Relaxed surfaces of Cu2Ge2Ta2Si4Hf2SSe (P4mm)

Miller indices refer to the conventional cell with roughly a = 3.6 Å, c = 17.2 Å. A slab's termination, or an adsorbate's site, needn't be the most stable one. Unless it was free, the lattice is the bulk crystal's, which may come from another functional.

A (001) slab (2 Cu, 2 Ge, 2 Hf, 1 S, 1 Se, 4 Si and 2 Ta atoms), relaxed in r2SCAN with the first 6 atoms held:
14
Lattice="3.5821 0 0 0 3.5821 0 0 0 30.1781" pbc="T T F"
Ta 0 0 12.632
Ge 1.791 1.791 13.453
Cu 1.791 0 15.146
Cu 0 1.791 15.146
Ge 0 0 16.838
Ta 1.791 1.791 17.659
Se 0 0 7.369
Hf 1.791 1.791 8.539
Si 1.791 0 10.636
Si 0 1.791 10.636
Si 1.791 0 19.651
Si 0 1.791 19.651
Hf 0 0 21.754
S 1.791 1.791 22.742

A (111) slab (10 Cu, 10 Ge, 10 Hf, 5 S, 5 Se, 20 Si and 10 Ta atoms), relaxed in r2SCAN with the first 22 atoms held:
70
Lattice="5.0658 0 0 2.5329 17.3899 0 0 0 27.0364" pbc="T T F"
Si 1.266 3.895 11.668
Si 3.799 3.895 11.668
Ta 2.533 14.159 11.899
Ge 5.066 14.97 12.019
Ge 5.066 0.93 12.512
Ta 2.533 1.742 12.631
Si 3.799 12.007 12.863
Si 6.332 12.007 12.863
Hf 5.066 5.811 13.23
S 2.533 6.707 13.362
Cu 3.799 16.461 13.518
Cu 6.332 16.461 13.518
Se 5.066 8.712 13.658
Hf 2.533 9.737 13.808
Si 1.266 3.526 14.174
Si 3.799 3.526 14.174
Ta 5.066 13.79 14.405
Ge 2.533 14.602 14.525
Ge 2.533 0.561 15.018
Ta 5.066 1.373 15.137
Si 3.799 11.638 15.368
Si 6.332 11.638 15.368
Ge 5.066 1.846 7.328
Ta 2.533 2.324 7.865
Si 3.821 12.817 7.953
Si 6.311 12.817 7.953
S 2.533 7.348 8.312
Cu 3.802 17.286 8.427
Cu 6.33 17.286 8.427
Se 5.066 9.495 8.452
Hf 5.066 6.649 8.588
Hf 2.533 10.505 8.827
Si 1.256 4.248 9.095
Si 3.81 4.248 9.095
Ge 2.533 15.314 9.123
Ta 5.066 14.559 9.462
Ge 2.533 1.214 10.08
Ta 5.066 2.118 10.193
Si 3.801 12.389 10.362
Si 6.331 12.389 10.362
Hf 2.533 6.188 10.776
S 5.066 7.108 10.956
Cu 3.758 16.761 10.972
Cu 6.374 16.761 10.972
Se 2.533 9.08 11.123
Hf 5.066 10.08 11.258
Hf 2.533 5.482 15.725
S 5.066 6.396 15.873
Se 2.533 8.331 16.08
Cu 3.758 16.162 16.071
Cu 6.374 16.162 16.071
Hf 5.066 9.342 16.311
Si 1.269 3.167 16.658
Si 3.797 3.167 16.658
Ta 2.533 13.406 16.854
Ge 5.066 14.312 16.963
Ta 2.533 1.018 17.573
Ge 5.066 0.228 17.911
Si 3.787 11.263 17.961
Si 6.345 11.263 17.961
Hf 5.066 5.142 18.112
S 2.533 6.045 18.353
Hf 2.533 8.87 18.551
Cu 3.799 15.635 18.607
Cu 6.333 15.635 18.607
Se 5.066 8.05 18.968
Si 1.291 2.808 19.066
Si 3.775 2.808 19.066
Ta 5.066 13.202 19.178
Ge 2.533 13.687 19.712

A (113) slab (10 Cu, 10 Ge, 10 Hf, 5 S, 5 Se, 20 Si and 10 Ta atoms), relaxed in r2SCAN with the first 24 atoms held:
70
Lattice="5.0658 0 0 2.5329 18.8078 0 0 0 25.8709" pbc="T T F"
Se 2.533 7.714 11.002
Si 3.799 11.102 11.113
Si 6.332 11.102 11.113
Ge 2.533 14.183 11.09
Hf 5.066 8.662 11.42
Hf 5.066 4.009 12.134
Si 1.266 1.555 12.434
Si 3.799 1.555 12.434
S 2.533 4.837 12.5
Ge 5.066 17.28 12.457
Ta 2.533 18.03 12.789
Cu 3.799 15.22 12.932
Cu 6.332 15.22 12.932
Ta 2.533 12.409 13.075
Se 5.066 6.691 13.319
Si 3.799 10.079 13.43
Si 6.332 10.079 13.43
Ge 5.066 13.16 13.407
Hf 2.533 7.638 13.737
Hf 2.533 2.986 14.451
Si 1.266 0.531 14.751
Si 3.799 0.531 14.751
S 5.066 3.814 14.817
Ge 2.533 16.257 14.774
Ge 2.533 0.554 7.663
Si 1.279 3.522 7.786
Si 3.787 3.522 7.786
S 2.533 6.721 7.814
Hf 5.066 5.957 7.901
Ta 5.066 1.175 8.291
Ge 5.066 15.148 8.341
Cu 3.793 17.27 8.254
Cu 6.338 17.27 8.254
Se 5.066 8.786 8.532
Ta 2.533 14.44 8.628
Si 3.798 12.146 8.757
Si 6.334 12.146 8.757
Hf 2.533 9.63 9.138
Hf 2.533 4.999 9.898
Si 1.262 2.56 10.095
Si 3.803 2.56 10.095
Ge 2.533 18.225 10.131
S 5.066 5.875 10.321
Ta 2.533 0.236 10.486
Cu 3.849 16.186 10.535
Cu 6.282 16.186 10.535
Ta 5.066 13.453 10.782
Ta 5.066 16.996 15.092
Cu 3.847 14.249 15.333
Cu 6.285 14.249 15.333
Ta 5.066 11.381 15.386
Se 2.533 5.646 15.52
Ge 2.533 12.199 15.745
Si 1.267 9.044 15.779
Si 3.799 9.044 15.779
Hf 5.066 6.596 16.021
Hf 5.066 2.082 16.682
S 2.533 2.861 17.137
Si 3.802 18.332 17.108
Si 6.33 18.332 17.108
Ta 2.533 16.032 17.234
Ge 5.066 15.295 17.518
Ta 2.533 10.425 17.582
Cu 3.796 13.164 17.611
Cu 6.335 13.164 17.611
Hf 2.533 5.618 18.057
Si 1.257 8.063 18.092
Si 3.809 8.063 18.092
Se 5.066 4.706 18.237
Ge 5.066 11.07 18.202

A (102) slab (8 Cu, 8 Ge, 8 Hf, 4 S, 4 Se, 16 Si and 8 Ta atoms), relaxed in r2SCAN with the first 20 atoms held:
56
Lattice="3.5821 0 0 0 18.6365 0 0 0 27.8753" pbc="T T F"
Si 1.791 0.02 11.535
Ta 0 10.802 12.145
Hf 1.791 6.331 12.223
Hf 0 1.98 12.352
Ta 1.791 16.131 12.424
Si 0 8.278 13.034
Cu 1.791 13.122 13.111
Si 0 17.968 13.189
Se 0 4.687 13.479
Ge 0 14.685 13.762
Ge 1.791 10.871 14.114
S 1.791 2.128 14.353
Si 1.791 7.59 14.687
Cu 0 12.434 14.764
Si 1.791 17.279 14.842
Hf 1.791 4.954 15.53
Ta 0 9.425 15.452
Hf 0 0.603 15.658
Ta 1.791 14.754 15.731
Si 0 6.901 16.341
Ge 1.791 13.83 7.434
S 1.791 4.956 7.832
Si 1.791 10.231 8.06
Cu 0 15.303 8.137
Si 1.791 1.286 8.179
Ta 0 12.166 8.861
Hf 0 3.493 9.023
Hf 1.791 7.614 9.001
Ta 1.791 17.533 9.2
Si 0 9.651 9.65
Si 0 0.753 9.789
Cu 1.791 14.514 9.797
Se 0 6.051 10.232
Ge 0 16.096 10.433
Ge 1.791 12.238 10.767
S 1.791 3.494 11.039
Si 1.791 8.976 11.378
Cu 0 13.812 11.452
Cu 1.791 11.733 16.426
Si 0 16.58 16.475
Se 0 3.309 16.817
Ge 0 13.313 17.11
Ge 1.791 9.432 17.449
S 1.791 0.81 17.603
Si 1.791 6.133 18.094
Cu 0 11.025 18.068
Si 1.791 15.931 18.208
Ta 0 7.996 18.684
Hf 0 18.01 18.804
Hf 1.791 3.386 18.893
Ta 1.791 13.429 19.013
Si 0 5.575 19.692
Cu 1.791 10.261 19.735
Si 0 15.365 19.797
Se 0 1.82 20.232
Ge 0 11.743 20.418

A (212) slab (14 Cu, 14 Ge, 14 Hf, 7 S, 7 Se, 28 Si and 14 Ta atoms), relaxed in r2SCAN with the first 38 atoms held:
98
Lattice="8.0098 0 0 1.602 17.5002 0 0 0 25.8565" pbc="T T F"
Si 0.801 6.192 10.923
Cu 6.408 1.62 10.96
Si 5.607 14.546 10.997
Ta 4.806 4.237 11.287
Hf 7.209 8.412 11.324
Hf 1.602 12.459 11.385
Ta 4.005 16.649 11.42
Cu 0.801 1.766 11.747
Si 3.204 6.338 11.71
Si 8.01 14.693 11.784
Se 1.602 9.576 11.922
Ge 4.806 0.102 12.057
Ge 7.209 3.577 12.225
S 4.005 11.715 12.339
Cu 3.204 1.913 12.535
Si 5.607 6.485 12.498
Si 2.403 14.84 12.572
Ta 1.602 4.531 12.862
Hf 4.005 8.705 12.899
Hf 6.408 12.752 12.96
Ta 8.811 16.943 12.995
Cu 5.607 2.06 13.322
Si 8.01 6.632 13.285
Si 4.806 14.986 13.359
Se 6.408 9.869 13.497
Ge 1.602 0.396 13.632
Ge 4.005 3.871 13.8
S 8.811 12.008 13.914
Cu 8.01 2.206 14.109
Si 2.403 6.778 14.073
Si 7.209 15.133 14.146
Ta 6.408 4.824 14.437
Hf 8.811 8.998 14.474
Hf 3.204 13.045 14.535
Ta 5.607 17.236 14.57
Cu 2.403 2.353 14.897
Si 4.806 6.925 14.86
Si 1.602 15.28 14.934
Ge 1.068 2.378 7.352
S 5.709 10.813 7.688
Si 7.222 5.65 7.885
Si 4.025 14.223 7.951
Cu 5.036 0.846 8.071
Hf 5.756 7.912 8.348
Ta 3.114 3.587 8.368
Cu 7.388 1.144 8.493
Si 1.614 5.73 8.494
Ta 2.43 16.135 8.48
Hf 7.857 11.738 8.578
Si 6.391 14.139 8.643
Ge 4.888 16.848 8.636
Ge 5.683 3.077 8.731
Se 8.142 8.934 8.655
S 2.336 11.211 9.13
Si 4.016 5.917 9.202
Si 8.789 14.302 9.309
Cu 1.747 1.241 9.373
Ta 8.02 3.929 9.736
Hf 2.383 8.13 9.81
Hf 4.743 12.15 9.793
Ta 7.23 16.377 9.896
Si 6.407 6.027 10.135
Cu 4.058 1.532 10.195
Si 3.165 14.407 10.222
Se 4.775 9.29 10.36
Ge 1.601 17.385 10.506
Ge 2.392 3.261 10.712
S 7.175 11.393 10.868
Se 3.24 10.181 14.985
Ge 6.42 0.712 15.145
Ge 0.8 4.088 15.356
S 5.638 12.251 15.468
Si 7.24 7.079 15.639
Cu 4.752 2.438 15.663
Si 4.003 15.441 15.709
Ta 3.175 5.107 15.966
Hf 8.062 13.269 15.988
Ta 0.79 0.027 16.125
Hf 5.653 9.325 16.1
Cu 7.059 2.73 16.491
Si 1.615 7.198 16.566
Si 6.401 15.512 16.635
Se 8.032 10.399 16.882
S 2.329 12.548 17.013
Ge 3.135 0.883 17.127
Ge 5.518 4.626 17.221
Si 4.009 7.357 17.228
Cu 1.416 2.811 17.362
Ta 7.975 5.342 17.377
Hf 2.562 9.766 17.38
Hf 4.61 13.458 17.428
Si 8.805 15.702 17.356
Ta 5.702 0.345 17.483
Cu 3.766 3.125 17.78
Si 6.379 7.26 17.906
Si 3.182 15.778 17.965
Se 4.758 10.754 18.419
Ge 7.739 1.566 18.499

A (112) slab (10 Cu, 10 Ge, 10 Hf, 5 S, 5 Se, 20 Si and 10 Ta atoms), relaxed in r2SCAN with the first 25 atoms held:
70
Lattice="5.0658 0 0 0 17.9348 0 0 0 26.6438" pbc="T T F"
Si 1.266 3.24 11.202
Si 3.799 3.24 11.202
Se 2.533 8.447 11.415
Ge 0 0.186 11.623
Hf 0 9.441 11.707
Ta 2.533 0.973 11.854
Cu 1.266 16.14 12.36
Cu 3.799 16.14 12.36
Ta 2.533 13.371 12.864
Hf 0 4.919 13.016
Ge 0 14.158 13.096
S 2.533 5.788 13.272
Si 1.266 11.106 13.518
Si 3.799 11.106 13.518
Si 1.266 2.525 13.631
Si 3.799 2.525 13.631
Se 0 7.732 13.845
Hf 2.533 8.725 14.137
Ge 2.533 17.406 14.052
Ta 0 0.258 14.284
Cu 1.266 15.424 14.789
Cu 3.799 15.424 14.789
Ta 0 12.655 15.294
Hf 2.533 4.204 15.446
Ge 2.533 13.443 15.526
Cu 1.261 17.405 7.677
Cu 3.805 17.405 7.677
Ge 0 15.287 7.803
Ta 2.533 14.827 8.232
S 2.533 7.089 8.385
Hf 0 6.346 8.568
Si 1.262 12.554 8.582
Si 3.803 12.554 8.582
Si 1.275 3.923 8.771
Si 3.791 3.923 8.771
Se 0 9.205 8.812
Ge 2.533 1.121 8.916
Hf 2.533 10.098 9.301
Ta 0 1.663 9.497
Cu 1.254 16.823 9.962
Cu 3.812 16.823 9.962
Ta 0 14.098 10.463
Hf 2.533 5.628 10.68
Ge 2.533 14.864 10.72
S 0 6.555 10.977
Si 1.269 11.839 11.035
Si 3.797 11.839 11.035
S 0 5.097 15.704
Si 1.268 10.382 15.986
Si 3.798 10.382 15.986
Si 1.261 1.796 16.099
Si 3.805 1.796 16.099
Se 2.533 6.98 16.164
Ge 0 16.62 16.419
Hf 0 7.976 16.541
Ta 2.533 17.492 16.651
Cu 1.293 14.702 17.44
Cu 3.773 14.702 17.44
Ta 2.533 11.964 17.611
Hf 0 3.607 17.781
S 2.533 4.426 18.125
Ge 0 12.677 18.151
Si 1.266 9.69 18.414
Si 3.8 9.69 18.414
Si 1.28 1.117 18.527
Si 3.786 1.117 18.527
Hf 2.533 7.26 18.685
Ta 0 16.8 18.874
Se 0 6.388 18.989
Ge 2.533 16.225 19.17

A (112) slab (10 Cu, 10 Ge, 10 Hf, 5 S, 5 Se, 20 Si and 10 Ta atoms), relaxed in r2SCAN with the first 24 atoms held:
70
Lattice="5.0658 0 0 0 17.9348 0 0 0 26.6439" pbc="T T F"
Hf 2.533 8.725 11.202
Ta 0 0.258 11.35
Cu 1.266 15.424 11.855
Cu 3.799 15.424 11.855
Ta 0 12.655 12.36
Hf 2.533 4.204 12.512
Ge 2.533 13.443 12.591
S 0 5.073 12.767
Si 1.266 10.391 13.013
Si 3.799 10.391 13.013
Si 1.266 1.809 13.127
Si 3.799 1.809 13.127
Se 2.533 7.017 13.34
Ge 0 16.69 13.548
Hf 0 8.01 13.632
Ta 2.533 17.477 13.779
Cu 1.266 14.709 14.284
Cu 3.799 14.709 14.284
Ta 2.533 11.94 14.789
Hf 0 3.489 14.941
Ge 0 12.727 15.021
S 2.533 4.357 15.197
Si 1.266 9.675 15.443
Si 3.799 9.675 15.443
Ge 2.533 14.601 7.429
Ta 0 14.067 7.746
S 0 6.364 7.876
Hf 2.533 5.623 8.062
Si 1.279 11.83 8.108
Si 3.787 11.83 8.108
Si 1.262 3.194 8.25
Si 3.804 3.194 8.25
Se 2.533 8.486 8.32
Ge 0 0.241 8.482
Hf 0 9.383 8.8
Ta 2.533 0.938 9.032
Cu 1.287 16.13 9.13
Cu 3.779 16.13 9.13
Ta 2.533 13.368 9.989
Hf 0 4.914 10.164
Ge 0 14.236 10.212
S 2.533 5.828 10.474
Si 1.261 11.125 10.537
Si 3.805 11.125 10.537
Si 1.272 2.509 10.67
Si 3.793 2.509 10.67
Se 0 7.741 10.907
Ge 2.533 17.282 11.014
Si 1.27 1.08 15.6
Si 3.796 1.08 15.6
Se 0 6.262 15.659
Ge 2.533 15.994 15.92
Hf 2.533 7.281 16.023
Ta 0 16.765 16.186
Cu 1.254 14.032 16.681
Cu 3.812 14.032 16.681
Ta 0 11.242 17.151
Hf 2.533 2.888 17.283
S 0 3.711 17.628
Ge 2.533 11.804 17.731
Si 1.271 8.972 17.884
Si 3.795 8.972 17.884
Si 1.26 0.404 18.053
Si 3.806 0.404 18.053
Hf 0 6.547 18.174
Ta 2.533 16.06 18.405
Se 2.533 5.676 18.479
Ge 0 15.584 18.842
Cu 1.262 13.466 18.966
Cu 3.804 13.466 18.966

A (110) slab (10 Cu, 10 Ge, 10 Hf, 5 S, 5 Se, 20 Si and 10 Ta atoms), relaxed in r2SCAN with the first 20 atoms held:
70
Lattice="5.0658 0 0 0 17.2045 0 0 0 27.6645" pbc="T T F"
Si 1.266 4.496 12.566
Si 3.799 4.496 12.566
Si 1.266 12.696 12.566
Si 3.799 12.696 12.566
Cu 1.266 17.198 12.566
Cu 3.799 17.198 12.566
Ge 2.533 1.686 13.832
Ta 0 2.506 13.832
Hf 2.533 6.62 13.832
S 0 7.526 13.832
Se 2.533 9.552 13.832
Hf 0 10.587 13.832
Ta 2.533 14.684 13.832
Ge 0 15.505 13.832
Si 1.266 4.496 15.099
Si 3.799 4.496 15.099
Si 1.266 12.696 15.099
Si 3.799 12.696 15.099
Cu 1.266 17.198 15.099
Cu 3.799 17.198 15.099
Si 1.278 12.778 7.592
Si 3.788 12.778 7.592
Cu 1.263 17.186 7.695
Cu 3.803 17.186 7.695
Ge 0 15.225 8.321
Ge 2.533 1.932 8.453
Se 2.533 9.58 8.565
S 0 7.433 8.731
Hf 0 10.627 8.803
Ta 2.533 14.734 8.844
Ta 0 2.388 8.964
Hf 2.533 6.788 9.113
Si 1.271 4.481 9.936
Si 3.795 4.481 9.936
Si 1.266 12.703 10.046
Si 3.8 12.703 10.046
Cu 1.279 0.056 10.068
Cu 3.787 0.056 10.068
Ta 2.533 2.523 11.323
Hf 0 6.634 11.337
Se 0 9.539 11.273
Hf 2.533 10.557 11.259
Ta 0 14.698 11.269
Ge 2.533 15.549 11.29
Ge 0 1.697 11.356
S 2.533 7.57 11.393
Hf 0 6.663 16.341
Se 0 9.524 16.282
Ta 0 14.659 16.329
Ge 0 1.54 16.419
Ta 2.533 2.507 16.374
S 2.533 7.594 16.355
Hf 2.533 10.552 16.362
Ge 2.533 15.595 16.355
Si 1.263 4.511 17.59
Si 3.803 4.511 17.59
Si 1.253 12.682 17.721
Si 3.812 12.682 17.721
Cu 1.259 17.146 17.911
Cu 3.806 17.146 17.911
Hf 2.533 6.675 18.747
Hf 0 10.403 18.652
Ta 2.533 14.75 18.675
Ta 0 2.54 18.768
S 0 7.587 18.863
Ge 0 15.288 19.128
Ge 2.533 1.783 19.187
Se 2.533 9.66 19.186
Si 1.249 4.502 20.026
Si 3.817 4.502 20.026

A (110) slab (10 Cu, 10 Ge, 10 Hf, 5 S, 5 Se, 20 Si and 10 Ta atoms), relaxed in r2SCAN with the first 28 atoms held:
70
Lattice="5.0658 0 0 0 17.2045 0 0 0 26.3981" pbc="T T F"
Si 1.266 4.496 11.299
Si 3.799 4.496 11.299
Si 1.266 12.696 11.299
Si 3.799 12.696 11.299
Cu 1.266 17.198 11.299
Cu 3.799 17.198 11.299
Ge 0 1.686 12.566
Ta 2.533 2.506 12.566
Hf 0 6.62 12.566
S 2.533 7.526 12.566
Se 0 9.552 12.566
Hf 2.533 10.587 12.566
Ta 0 14.684 12.566
Ge 2.533 15.505 12.566
Si 1.266 4.496 13.832
Si 3.799 4.496 13.832
Si 1.266 12.696 13.832
Si 3.799 12.696 13.832
Cu 1.266 17.198 13.832
Cu 3.799 17.198 13.832
Ge 2.533 1.686 15.099
Ta 0 2.506 15.099
Hf 2.533 6.62 15.099
S 0 7.526 15.099
Se 2.533 9.552 15.099
Hf 0 10.587 15.099
Ta 2.533 14.684 15.099
Ge 0 15.505 15.099
Se 0 9.673 7.212
Ge 0 1.886 7.28
Ge 2.533 15.323 7.277
S 2.533 7.502 7.482
Ta 2.533 2.428 7.736
Hf 2.533 10.443 7.746
Ta 0 14.776 7.728
Hf 0 6.799 7.849
Cu 1.266 0 8.469
Cu 3.8 0 8.469
Si 1.255 4.503 8.681
Si 3.811 4.503 8.681
Si 1.28 12.699 8.667
Si 3.786 12.699 8.667
Ge 2.533 1.579 10.046
Hf 0 10.577 10.037
Ge 0 15.616 10.042
Ta 0 2.529 10.066
Hf 2.533 6.627 10.095
S 0 7.598 10.11
Se 2.533 9.519 10.092
Ta 2.533 14.666 10.062
Si 1.268 4.486 16.342
Si 3.798 4.486 16.342
Cu 1.266 17.199 16.33
Cu 3.8 17.199 16.33
Si 1.268 12.701 16.351
Si 3.798 12.701 16.351
Hf 0 6.646 17.488
Ta 2.533 2.473 17.555
S 2.533 7.528 17.606
Hf 2.533 10.582 17.57
Ta 0 14.73 17.557
Se 0 9.568 17.808
Ge 0 1.947 18.065
Ge 2.533 15.262 18.056
Cu 1.265 0 18.706
Cu 3.8 0 18.706
Si 1.284 4.466 18.786
Si 3.782 4.466 18.786
Si 1.252 12.761 18.799
Si 3.814 12.761 18.799

A (113) slab (10 Cu, 10 Ge, 10 Hf, 5 S, 5 Se, 20 Si and 10 Ta atoms), relaxed in r2SCAN with the first 28 atoms held:
70
Lattice="5.0658 0 0 2.5329 18.8078 0 0 0 26.4417" pbc="T T F"
Hf 2.533 5.032 11.336
Si 1.266 2.578 11.636
Si 3.799 2.578 11.636
S 5.066 5.861 11.702
Ge 2.533 18.303 11.659
Ta 2.533 0.246 11.991
Cu 3.799 16.243 12.134
Cu 6.332 16.243 12.134
Ta 5.066 13.432 12.277
Se 2.533 7.714 12.52
Si 3.799 11.102 12.632
Si 6.332 11.102 12.632
Ge 2.533 14.183 12.608
Hf 5.066 8.662 12.939
Hf 5.066 4.009 13.653
Si 1.266 1.555 13.953
Si 3.799 1.555 13.953
S 2.533 4.837 14.019
Ge 5.066 17.28 13.976
Ta 2.533 18.03 14.308
Cu 3.799 15.22 14.451
Cu 6.332 15.22 14.451
Ta 2.533 12.409 14.594
Se 5.066 6.691 14.837
Si 3.799 10.079 14.949
Si 6.332 10.079 14.949
Ge 5.066 13.16 14.925
Hf 2.533 7.638 15.256
Ge 2.533 16.021 7.499
Cu 3.79 18.136 7.652
Cu 6.341 18.136 7.652
Se 2.533 9.915 7.788
Si 3.794 13.259 7.933
Si 6.338 13.259 7.933
Ta 5.066 15.543 7.874
Hf 5.066 10.807 8.33
Ge 2.533 0.774 9.105
S 2.533 6.618 9.236
Si 1.273 3.506 9.272
Si 3.792 3.506 9.272
Hf 5.066 5.891 9.29
Ta 5.066 1.212 9.738
Cu 3.787 17.245 9.845
Cu 6.345 17.245 9.845
Ta 2.533 14.503 10.003
Se 5.066 8.734 10.072
Si 3.801 12.187 10.277
Si 6.331 12.187 10.277
Ge 5.066 15.205 10.343
Hf 2.533 9.683 10.531
Hf 2.533 3.029 16.027
Ge 2.533 16.184 16.22
Si 1.263 0.484 16.28
Si 3.803 0.484 16.28
S 5.066 3.848 16.429
Ta 5.066 16.999 16.552
Ta 5.066 11.451 16.787
Cu 3.826 14.148 16.982
Cu 6.306 14.148 16.982
Si 1.265 9.149 17.314
Si 3.801 9.149 17.314
Hf 5.066 6.771 17.366
Ge 2.533 12.055 17.425
Se 2.533 5.898 17.453
Hf 5.066 1.929 18.157
S 2.533 2.669 18.589
Si 3.814 18.256 18.616
Si 6.317 18.256 18.616
Ta 2.533 15.986 18.673
Ge 5.066 15.406 18.897
